Relaxed crystal structures

Re3OsN (P63mc), relaxed in r2SCAN:
{"group": "P6_3mc", "cell": {"a": 2.797, "c": 18.597}, "sites": [["Re", "2b", "1/3", "2/3", 0.5765], ["Re", "2b", "1/3", "2/3", 0.8104], ["Re", "2b", "1/3", "2/3", 0.4235], ["Os", "2b", "1/3", "2/3", 0.1894], ["N", "2b", "1/3", "2/3", 0.0014]]}

Re3OsN (P-6m2), relaxed in r2SCAN:
{"group": "P-6m2", "cell": {"a": 2.793, "c": 18.617}, "sites": [["Re", "1e", "2/3", "1/3", 0], ["Re", "2h", "1/3", "2/3", 0.1161], ["N", "2i", "2/3", "1/3", 0.1927], ["Re", "2h", "1/3", "2/3", 0.2689], ["Os", "2i", "2/3", "1/3", 0.3828], ["Re", "1d", "1/3", "2/3", 0.5]]}

Re3OsN (P-3m1), relaxed in r2SCAN:
{"group": "P-3m1", "cell": {"a": 2.796, "c": 18.627}, "sites": [["Re", "2d", "1/3", "2/3", 0.0623], ["Re", "2d", "1/3", "2/3", 0.8252], ["N", "2d", "1/3", "2/3", 0.253], ["Re", "2d", "1/3", "2/3", 0.6724], ["Os", "2d", "1/3", "2/3", 0.4401]]}

Re3IrN (P63mc), relaxed in r2SCAN:
{"group": "P6_3mc", "cell": {"a": 2.791, "c": 18.699}, "sites": [["Re", "2b", "1/3", "2/3", 0.576], ["Re", "2b", "1/3", "2/3", 0.8115], ["Re", "2b", "1/3", "2/3", 0.4236], ["Ir", "2b", "1/3", "2/3", 0.1919], ["N", "2b", "1/3", "2/3", 0.002]]}

Re2Os2N (P63/mmc), relaxed in r2SCAN:
{"group": "P6_3/mmc", "cell": {"a": 2.783, "c": 18.583}, "sites": [["Re", "4f", "1/3", "2/3", 0.6731], ["Os", "4f", "1/3", "2/3", 0.0598], ["N", "2c", "1/3", "2/3", 0.25]]}

WRe3N (P63mc), relaxed in r2SCAN:
{"group": "P6_3mc", "cell": {"a": 2.82, "c": 18.794}, "sites": [["W", "2b", "1/3", "2/3", 0.5755], ["Re", "2b", "1/3", "2/3", 0.8107], ["Re", "2b", "1/3", "2/3", 0.4241], ["Re", "2b", "1/3", "2/3", 0.1935], ["N", "2b", "1/3", "2/3", -0.0013]]}

WRe2OsN (P63mc), relaxed in r2SCAN:
{"group": "P6_3mc", "cell": {"a": 2.817, "c": 18.618}, "sites": [["W", "2b", "1/3", "2/3", 0.5755], ["Re", "2b", "1/3", "2/3", 0.8102], ["Re", "2b", "1/3", "2/3", 0.4226], ["Os", "2b", "1/3", "2/3", 0.1902], ["N", "2b", "1/3", "2/3", -0.001]]}
